Relaxed structures: R-3m MgCN2(11-20) on P-1 CaGe2O5(10-1)

3 cells of MgCN2(11-20) on 2 of CaGe2O5(10-1), with [1-100] along [010]; the film is strained by +3.6% and −4.9% in the plane and +0.0% along its normal. The learned potential PET-MAD placed the film on the substrate, for up to three pairs of terminations. DFT then relaxed up to 6 Å on each side of the interface, with the rest of the substrate held and the rest of the film rigid, and the same atoms of each slab alone.

The interface (36 C, 16 Ca, 32 Ge, 36 Mg, 72 N and 80 O atoms), relaxed in r2SCAN+rVV10:
272
Lattice="5.5257 0 0 -1.1746 14.1361 0 0 0 51.2" pbc="T T F"
O 0.77 5.581 6.817
O 2.945 12.649 6.817
O 3.408 5.849 6.935
O 0.057 12.918 6.935
O 2.91 1.127 6.98
O -0.44 8.195 6.98
Ge 4.946 6.488 7.46
Ge 1.595 13.556 7.46
O 0.04 3.049 7.667
O 2.216 10.117 7.667
Ge 4.091 2.234 7.788
Ge 2.106 5.036 7.814
Ge 0.741 9.302 7.788
Ge 4.282 12.104 7.814
O 2.804 3.445 8.345
O -0.547 10.513 8.345
O 4.721 1.014 8.942
O 1.371 8.082 8.942
O 4.726 6.501 9.229
O 1.376 13.569 9.229
Ca 1.254 1.926 9.48
O 1.682 5.49 9.463
Ca 3.43 8.994 9.48
O 3.857 12.558 9.463
Ge 0.738 6.972 10.236
Ge 2.914 14.04 10.236
Ca 3.514 5.141 10.755
Ca 0.164 12.209 10.755
O 3.091 1.228 11.005
O -0.259 8.296 11.005
O 0.258 0.244 11.075
O 2.434 7.312 11.075
O 1.998 3.438 11.478
O 4.173 10.506 11.478
O 4.681 3.247 11.61
O 1.331 10.315 11.61
O 0.165 5.8 11.678
O 2.341 12.868 11.678
Ge 0.555 4.145 12.16
Ge 2.73 11.213 12.16
Ge 3.237 2.271 12.48
Ge -0.113 9.339 12.48
Ge 0.393 0.397 12.801
Ge 2.569 7.465 12.801
O 1.8 1.302 13.319
O 2.943 5.821 13.333
O 3.975 8.37 13.319
O -0.407 12.889 13.333
O 4.482 1.145 13.46
O 1.131 8.213 13.46
O 0.691 4.282 13.904
O 2.867 11.35 13.904
O 3.288 3.316 13.974
O -0.062 10.384 13.974
Ca -0.365 6.531 14.29
Ca 1.81 13.599 14.29
Ge 2.354 4.644 14.793
Ge 4.53 11.712 14.793
Ca 5.074 2.757 15.296
Ca 1.724 9.825 15.296
O 1.421 5.973 15.612
O 3.597 13.041 15.612
O 4.018 5.007 15.681
O 0.668 12.075 15.681
O 3.578 1.075 16.125
O 0.227 8.143 16.125
O 0.733 0.918 16.267
O 1.766 3.467 16.253
O 2.909 7.986 16.267
O 3.941 10.535 16.253
Ge 2.14 1.823 16.785
Ge 4.316 8.891 16.785
Ge 1.472 7.017 17.105
Ge 3.648 14.085 17.105
Ge 4.154 5.143 17.426
Ge 0.804 12.211 17.426
O 0.035 6.048 17.944
O 2.211 13.116 17.944
O 4.529 3.499 17.958
O 1.179 10.567 17.958
O 2.717 5.891 18.085
O -0.633 12.959 18.085
O 2.277 1.96 18.529
O 4.452 9.028 18.529
O 4.873 0.993 18.599
O 1.523 8.062 18.599
Ca 1.221 4.209 18.915
Ca 3.396 11.277 18.915
Ge 3.929 2.31 19.409
Ge 0.591 9.386 19.422
Ca 1.118 0.415 19.924
Ca 3.316 7.489 19.931
O 0.036 2.758 20.283
O 2.963 3.621 20.257
O 2.224 9.807 20.324
O -0.355 10.709 20.254
O 3.358 1.112 20.795
O 1.796 5.783 20.778
O 0.034 8.19 20.849
O 3.899 12.817 20.794
O 4.495 5.651 20.984
O 1.071 12.762 21.036
Ge 0.382 6.578 21.429
Ge 2.511 13.664 21.444
Ge 3.009 4.62 21.748
Ge -0.366 11.695 21.774
Ge 0.17 2.789 22.023
Ge 2.379 9.851 22.072
O 0.676 1.105 22.26
O 2.9 8.15 22.323
O 3.811 10.649 22.649
O 4.223 3.463 22.723
O 1.489 3.721 22.687
O 0.946 10.606 22.791
O 3.08 5.597 23.248
O 0.622 6.767 23.197
O 2.696 13.938 23.201
O -0.452 12.736 23.259
Ge 0.134 0.262 23.778
Ge 2.422 7.213 23.822
Ca -0.478 8.92 23.92
Ca 2.841 1.933 24.089
Ca -0.383 5.087 24.319
Ca 1.416 12.49 24.437
O 5.015 1.732 24.632
O 1.722 8.652 24.641
O 1.484 0.217 24.963
O 3.787 7.067 24.972
Mg 1.768 9.819 26.212
N 2.833 11.55 26.21
C 1.942 3.812 26.343
N 1.691 5.025 26.269
N -0.356 9.643 26.316
Mg 0.401 1.191 26.415
N 2.179 2.613 26.385
C 2.943 12.757 26.472
N 3.011 13.96 26.615
Mg 3.492 6.248 26.732
C -0.261 8.459 26.699
N -0.155 7.305 27.021
N 4.449 4.762 27.925
N 1.313 0.155 28.039
Mg 3.138 1.177 27.992
N 4.933 2.363 28.004
C 4.684 3.556 27.962
Mg 4.18 10.661 27.997
N 2.379 9.434 28.123
C 0.249 13.065 28.114
Mg 0.771 5.89 28.174
N 0.355 11.862 28.198
C 2.489 8.23 28.275
N 2.587 7.023 28.377
N 4.031 0.017 29.693
Mg 0.349 1.148 29.685
N 2.205 2.299 29.714
C 1.951 3.491 29.711
N 1.702 4.693 29.707
N -0.454 9.406 29.657
Mg 1.345 10.627 29.684
N 3.197 11.729 29.681
C 3.028 12.943 29.688
Mg 3.565 5.827 29.835
C -0.299 8.196 29.773
N -0.149 6.987 29.877
Mg 3.084 1.101 31.328
N 4.928 2.245 31.336
C 4.713 3.446 31.339
N 4.501 4.651 31.343
N 2.294 9.392 31.307
Mg 4.12 10.542 31.314
C 0.249 12.891 31.339
N 0.077 14.102 31.314
Mg 0.816 5.82 31.393
N 2.636 6.972 31.425
C 2.467 8.182 31.368
N 0.423 11.68 31.368
Mg 0.298 1.091 32.98
N 2.058 2.229 32.977
C 1.949 3.445 32.977
N 1.837 4.661 32.981
Mg 3.59 5.803 32.98
N -0.175 6.941 32.977
C -0.284 8.157 32.977
N -0.396 9.373 32.981
Mg 1.357 10.515 32.98
N 3.117 11.653 32.977
C 3.008 12.869 32.977
N 2.896 14.085 32.981
Mg 3.061 1.091 34.601
N 4.821 2.229 34.598
C 4.712 3.445 34.599
N 4.6 4.661 34.602
Mg 0.827 5.803 34.601
N 2.588 6.941 34.598
C 2.478 8.157 34.599
N 2.367 9.373 34.602
Mg 4.12 10.515 34.601
N 0.354 11.653 34.598
C 0.245 12.869 34.599
N 0.133 14.085 34.602
Mg 0.298 1.091 36.223
N 2.058 2.229 36.22
C 1.949 3.445 36.22
N 1.837 4.661 36.224
Mg 3.59 5.803 36.223
N -0.175 6.941 36.22
C -0.284 8.157 36.22
N -0.396 9.373 36.224
Mg 1.357 10.515 36.223
N 3.117 11.653 36.22
C 3.008 12.869 36.22
N 2.896 14.085 36.224
Mg 3.061 1.091 37.844
N 4.821 2.229 37.841
C 4.712 3.445 37.842
N 4.6 4.661 37.845
Mg 0.827 5.803 37.844
N 2.588 6.941 37.841
C 2.478 8.157 37.842
N 2.367 9.373 37.845
Mg 4.12 10.515 37.844
N 0.354 11.653 37.841
C 0.245 12.869 37.842
N 0.133 14.085 37.845
Mg 0.298 1.091 39.466
N 2.058 2.229 39.463
C 1.949 3.445 39.464
N 1.837 4.661 39.467
Mg 3.59 5.803 39.466
N -0.175 6.941 39.463
C -0.284 8.157 39.464
N -0.396 9.373 39.467
Mg 1.357 10.515 39.466
N 3.117 11.653 39.463
C 3.008 12.869 39.464
N 2.896 14.085 39.467
Mg 3.064 1.096 41.04
Mg 0.831 5.808 41.04
Mg 4.123 10.52 41.04
N 4.886 2.24 41.096
C 4.711 3.449 41.098
N 4.537 4.659 41.107
N 2.653 6.952 41.096
C 2.477 8.161 41.098
N 2.303 9.371 41.107
N 0.42 11.664 41.096
C 0.244 12.873 41.098
N 0.07 14.083 41.107
N 2.106 2.253 42.661
C 1.951 3.459 42.67
N 1.796 4.665 42.678
N -0.127 6.965 42.661
C -0.282 8.171 42.67
N -0.437 9.377 42.678
N 3.165 11.677 42.661
C 3.01 12.883 42.67
N 2.855 14.089 42.678
Mg 0.302 1.109 42.835
Mg 3.595 5.821 42.835
Mg 1.361 10.533 42.835
Mg 3.069 1.112 44.105
Mg 0.835 5.824 44.105
Mg 4.128 10.536 44.105
N 4.715 2.248 44.37
C 4.713 3.472 44.394
N 4.71 4.696 44.38
N 2.481 6.96 44.37
C 2.48 8.184 44.394
N 2.477 9.408 44.38
N 0.248 11.672 44.37
C 0.246 12.896 44.394
N 0.243 14.12 44.38

The strained slab of R-3m MgCN2(11-20) alone (36 C, 36 Mg and 72 N atoms), relaxed in r2SCAN+rVV10:
144
Lattice="5.5257 0 0 -1.1746 14.1361 0 0 0 32" pbc="T T F"
N 1.943 2.244 7.035
C 1.944 3.47 7.02
N 1.944 4.695 7.029
N -0.29 6.956 7.035
C -0.29 8.182 7.02
N -0.289 9.407 7.029
N 3.002 11.668 7.035
C 3.003 12.894 7.02
N 3.003 14.119 7.029
Mg 0.298 1.112 7.293
Mg 3.59 5.824 7.293
Mg 1.357 10.536 7.293
Mg 3.06 1.109 8.565
Mg 0.827 5.821 8.565
Mg 4.119 10.533 8.565
N 4.866 2.255 8.734
C 4.707 3.464 8.728
N 4.548 4.673 8.726
N 2.632 6.968 8.734
C 2.473 8.176 8.728
N 2.314 9.384 8.726
N 0.399 11.679 8.734
C 0.24 12.888 8.728
N 0.081 14.096 8.726
N 2.136 2.248 10.303
C 1.943 3.458 10.303
N 1.75 4.668 10.298
N -0.098 6.96 10.303
C -0.29 8.17 10.303
N -0.483 9.38 10.299
N 3.195 11.672 10.303
C 3.002 12.882 10.303
N 2.809 14.092 10.299
Mg 0.297 1.102 10.367
Mg 3.589 5.814 10.367
Mg 1.356 10.526 10.367
Mg 3.058 1.097 11.923
C 4.705 3.453 11.947
N 4.518 4.662 11.946
Mg 0.825 5.81 11.923
C 2.471 8.165 11.947
N 2.285 9.374 11.946
Mg 4.117 10.522 11.923
C 0.238 12.877 11.947
N 0.051 14.086 11.946
N 4.891 2.245 11.95
N 2.657 6.957 11.95
N 0.424 11.669 11.95
Mg 0.292 1.096 13.569
N 2.053 2.235 13.566
C 1.944 3.45 13.567
N 1.832 4.666 13.57
Mg 3.585 5.808 13.569
N -0.18 6.947 13.566
C -0.29 8.163 13.567
N -0.402 9.378 13.57
Mg 1.351 10.52 13.569
N 3.112 11.659 13.566
C 3.002 12.875 13.567
N 2.891 14.09 13.57
Mg 3.055 1.096 15.191
N 4.816 2.235 15.188
C 4.707 3.45 15.188
N 4.595 4.666 15.192
Mg 0.822 5.808 15.191
N 2.582 6.947 15.188
C 2.473 8.163 15.188
N 2.361 9.378 15.192
Mg 4.114 10.52 15.191
N 0.349 11.659 15.188
C 0.24 12.875 15.188
N 0.128 14.09 15.192
Mg 0.292 1.096 16.812
N 2.053 2.235 16.809
C 1.944 3.45 16.81
N 1.832 4.666 16.813
Mg 3.585 5.808 16.812
N -0.18 6.947 16.809
C -0.29 8.163 16.81
N -0.402 9.378 16.813
Mg 1.351 10.52 16.812
N 3.112 11.659 16.809
C 3.002 12.875 16.81
N 2.891 14.09 16.813
Mg 3.055 1.096 18.434
N 4.816 2.235 18.431
C 4.707 3.45 18.432
N 4.595 4.666 18.435
Mg 0.822 5.808 18.434
N 2.582 6.947 18.431
C 2.473 8.163 18.432
N 2.361 9.378 18.435
Mg 4.114 10.52 18.434
N 0.349 11.659 18.431
C 0.24 12.875 18.432
N 0.128 14.09 18.435
Mg 0.292 1.096 20.055
N 2.053 2.235 20.052
C 1.944 3.45 20.053
N 1.832 4.666 20.056
Mg 3.585 5.808 20.055
N -0.18 6.947 20.052
C -0.29 8.163 20.053
N -0.402 9.378 20.056
Mg 1.351 10.52 20.055
N 3.112 11.659 20.052
C 3.002 12.875 20.053
N 2.891 14.09 20.056
Mg 3.059 1.101 21.629
Mg 0.825 5.813 21.629
Mg 4.117 10.525 21.629
N 4.881 2.245 21.685
C 4.705 3.455 21.688
N 4.531 4.664 21.696
N 2.648 6.957 21.685
C 2.472 8.167 21.688
N 2.298 9.376 21.696
N 0.414 11.669 21.685
C 0.238 12.879 21.688
N 0.064 14.088 21.696
N 2.101 2.258 23.25
C 1.946 3.464 23.26
N 1.791 4.671 23.268
N -0.133 6.97 23.25
C -0.288 8.176 23.26
N -0.442 9.383 23.268
N 3.16 11.682 23.25
C 3.004 12.888 23.26
N 2.85 14.095 23.268
Mg 0.297 1.114 23.424
Mg 3.589 5.827 23.424
Mg 1.356 10.539 23.424
Mg 3.063 1.117 24.694
Mg 0.83 5.829 24.694
Mg 4.122 10.541 24.694
N 4.71 2.253 24.959
C 4.708 3.478 24.983
N 4.705 4.701 24.97
N 2.476 6.966 24.959
C 2.474 8.19 24.983
N 2.471 9.413 24.97
N 0.243 11.678 24.959
C 0.241 12.902 24.983
N 0.238 14.126 24.97

The interface (36 C, 16 Ca, 32 Ge, 36 Mg, 72 N and 80 O atoms), relaxed in r2SCAN+rVV10:
272
Lattice="5.5257 0 0 -1.1746 14.1361 0 0 0 51.2" pbc="T T F"
O 0.778 1.974 6.786
O 2.954 9.043 6.786
O 3.217 0.738 6.99
O -0.134 7.806 6.99
Ca -0.159 3.921 7.307
Ca 2.017 10.989 7.307
Ge 2.259 1.95 7.768
Ge 4.435 9.018 7.768
Ca 5.125 0.457 8.005
Ca 1.775 7.525 8.005
O 1.735 3.626 8.385
O 3.91 10.694 8.385
O 4.153 2.581 8.557
O 0.803 9.649 8.557
O 0.393 5.723 8.923
O 2.569 12.791 8.923
O 3.092 5.636 9.026
O -0.258 12.704 9.026
O 1.832 1.094 9.363
O 4.008 8.162 9.363
Ge 4.49 6.472 9.645
Ge 1.14 13.54 9.645
Ge 1.704 4.631 9.926
Ge 3.88 11.699 9.926
Ge 4.352 2.732 10.281
Ge 1.002 9.8 10.281
O 0.278 3.61 10.734
O 2.454 10.678 10.734
O 4.674 1.099 10.845
O 1.323 8.167 10.845
O 2.941 3.534 10.933
O -0.409 10.602 10.933
O 1.728 5.671 11.416
O 4.657 6.535 11.385
O 3.904 12.739 11.416
O 1.307 13.603 11.385
Ca 1.41 1.787 11.755
Ca 3.586 8.855 11.755
Ge 0.769 6.966 12.266
Ge 2.944 14.034 12.266
Ca 3.489 5.08 12.769
Ca 0.138 12.148 12.769
O 3.186 1.227 13.085
O -0.165 8.295 13.085
O 0.257 0.261 13.155
O 2.432 7.329 13.155
O 1.992 3.397 13.599
O 4.167 10.466 13.599
O 4.674 3.24 13.74
O 0.18 5.789 13.727
O 1.323 10.308 13.74
O 2.356 12.857 13.727
Ge 0.555 4.145 14.258
Ge 2.73 11.213 14.258
Ge 3.237 2.271 14.579
Ge -0.113 9.339 14.579
Ge 0.393 0.397 14.9
Ge 2.569 7.465 14.9
O 1.8 1.302 15.418
O 2.943 5.821 15.431
O 3.975 8.37 15.418
O -0.407 12.889 15.431
O 4.482 1.145 15.559
O 1.131 8.213 15.559
O 0.691 4.282 16.003
O 2.867 11.35 16.003
O 3.288 3.316 16.073
O -0.062 10.384 16.073
Ca -0.365 6.531 16.389
Ca 1.81 13.599 16.389
Ge 2.354 4.644 16.892
Ge 4.53 11.712 16.892
Ca 5.074 2.757 17.394
Ca 1.724 9.825 17.394
O 1.421 5.973 17.71
O 3.597 13.041 17.71
O 4.018 5.007 17.78
O 0.668 12.075 17.78
O 3.578 1.075 18.224
O 0.227 8.143 18.224
O 0.733 0.918 18.365
O 1.766 3.467 18.352
O 2.909 7.986 18.365
O 3.941 10.535 18.352
Ge 2.14 1.823 18.883
Ge 4.316 8.891 18.883
Ge 1.472 7.017 19.204
Ge 3.648 14.085 19.204
Ge 4.106 5.141 19.516
Ge 0.823 12.2 19.529
O 4.446 3.473 19.96
O -0.012 6.053 20.031
O 1.286 10.546 19.997
O 2.233 13.101 20.049
O 2.666 5.866 20.197
O -0.611 12.963 20.19
O 2.228 1.907 20.633
O 4.517 9.114 20.618
O 4.884 1.018 20.686
O 1.56 8.05 20.69
Ca 1.113 4.119 20.8
Ca 3.447 11.342 21.05
Ge 3.875 2.284 21.488
Ge 0.687 9.398 21.502
Ca 3.412 7.553 21.914
O -0.028 10.966 22.146
O 2.885 3.729 22.151
Ca 1.012 0.593 22.258
O -0.108 2.893 22.34
O 2.368 9.722 22.448
O -0.019 8.284 22.926
O 3.312 1.157 22.964
O 4.498 5.767 22.961
O 3.857 12.945 23.032
O 1.972 6.303 23.278
Ge 2.926 4.728 23.58
Ge 0.279 6.721 23.724
O 0.871 13.222 23.693
Ge -0.131 11.688 23.752
Ge 2.59 13.847 23.905
Ge -0.003 3.115 24.095
Ge 2.575 9.962 24.195
O 1.335 4.185 24.335
O 4.104 10.768 24.521
O 0.117 1.466 24.561
O 4.091 3.996 24.801
O 1.177 10.946 24.793
O 2.388 8.678 25.29
N -0.244 6.704 25.526
N 3.045 13.664 25.756
C -0.288 7.82 26.132
Mg 0.489 0.781 26.347
C 3.054 12.519 26.32
N 2.274 1.802 26.516
Mg 3.938 5.252 26.52
Mg 1.456 9.932 26.633
C 2.238 3.009 26.689
N -0.34 8.81 26.779
N 2.216 4.214 26.878
N 3.1 11.507 26.936
N 0.181 13.643 27.934
Mg 3.163 0.736 28.035
N 5.037 1.832 28.003
C 4.992 3.053 28.049
C 0.345 12.43 28.043
N 4.948 4.28 28.111
N 3.034 6.568 28.072
C 2.737 7.755 28.169
Mg 4.217 10.128 28.151
N 0.507 11.226 28.157
Mg 1.276 5.315 28.274
N 2.443 8.933 28.276
N 2.96 13.695 29.62
Mg 0.463 0.677 29.667
N 2.297 1.825 29.717
N 0.242 6.57 29.694
C 3.157 12.486 29.732
C 2.197 3.04 29.806
Mg 3.925 5.428 29.76
C -0.037 7.767 29.757
N -0.319 8.95 29.823
Mg 1.514 10.126 29.8
N 3.352 11.288 29.845
N 2.103 4.255 29.905
Mg 3.258 0.695 31.34
N 5.082 1.844 31.321
C 4.944 3.061 31.35
N 0.239 13.7 31.327
N 4.808 4.277 31.383
Mg 1.097 5.438 31.414
N 2.94 6.582 31.366
C 2.71 7.784 31.394
N 2.479 8.983 31.421
Mg 4.311 10.129 31.404
N 0.613 11.283 31.397
C 0.426 12.49 31.361
Mg 0.516 0.717 33.009
N 2.276 1.856 33.006
C 2.167 3.072 33.007
N 2.055 4.287 33.01
Mg 3.808 5.429 33.009
N 0.043 6.568 33.006
C -0.067 7.784 33.007
N -0.178 8.999 33.01
Mg 1.575 10.141 33.009
N 3.335 11.28 33.006
C 3.226 12.496 33.007
N 3.114 13.711 33.01
Mg 3.279 0.717 34.63
N 5.039 1.856 34.627
C 4.93 3.072 34.628
N 4.818 4.287 34.632
Mg 1.045 5.429 34.63
N 2.806 6.568 34.627
C 2.696 7.784 34.628
N 2.585 8.999 34.632
Mg 4.337 10.141 34.63
N 0.572 11.28 34.627
C 0.463 12.496 34.628
N 0.351 13.711 34.632
N 2.276 1.856 36.249
C 2.167 3.072 36.25
N 0.043 6.568 36.249
C -0.067 7.784 36.25
N 3.335 11.28 36.249
C 3.226 12.496 36.25
Mg 0.516 0.717 36.252
N 2.055 4.287 36.253
Mg 3.808 5.429 36.252
N -0.178 8.999 36.253
Mg 1.575 10.141 36.252
N 3.114 13.711 36.253
Mg 3.279 0.717 37.873
N 5.039 1.856 37.87
C 4.93 3.072 37.871
N 4.818 4.287 37.875
Mg 1.045 5.429 37.873
N 2.806 6.568 37.87
C 2.696 7.784 37.871
N 2.585 8.999 37.875
Mg 4.337 10.141 37.873
N 0.572 11.28 37.87
C 0.463 12.496 37.871
N 0.351 13.711 37.875
Mg 0.516 0.717 39.495
N 2.276 1.856 39.492
C 2.167 3.072 39.493
N 2.055 4.287 39.496
Mg 3.808 5.429 39.495
N 0.043 6.568 39.492
C -0.067 7.784 39.493
N -0.178 8.999 39.496
Mg 1.575 10.141 39.495
N 3.335 11.28 39.492
C 3.226 12.496 39.493
N 3.114 13.711 39.496
Mg 3.282 0.722 41.069
N 5.104 1.866 41.125
C 4.928 3.076 41.128
N 4.754 4.285 41.136
Mg 1.049 5.434 41.069
N 2.871 6.578 41.125
C 2.695 7.788 41.128
N 2.521 8.997 41.136
Mg 4.341 10.146 41.069
N 0.637 11.29 41.125
C 0.462 12.5 41.128
N 0.288 13.709 41.136
N 2.324 1.879 42.69
C 2.169 3.086 42.7
N 2.014 4.292 42.708
N 0.09 6.591 42.69
C -0.065 7.798 42.7
N -0.219 9.004 42.708
N 3.383 11.303 42.69
C 3.228 12.51 42.7
N 3.073 13.716 42.708
Mg 0.52 0.736 42.864
Mg 3.812 5.448 42.864
Mg 1.579 10.16 42.864
Mg 3.287 0.738 44.134
Mg 1.053 5.45 44.134
Mg 4.346 10.162 44.134
N 4.933 1.875 44.399
C 4.931 3.099 44.423
N 4.928 4.323 44.41
N 2.699 6.587 44.399
C 2.698 7.811 44.423
N 2.695 9.035 44.41
N 0.466 11.299 44.399
C 0.464 12.523 44.423
N 0.461 13.747 44.41
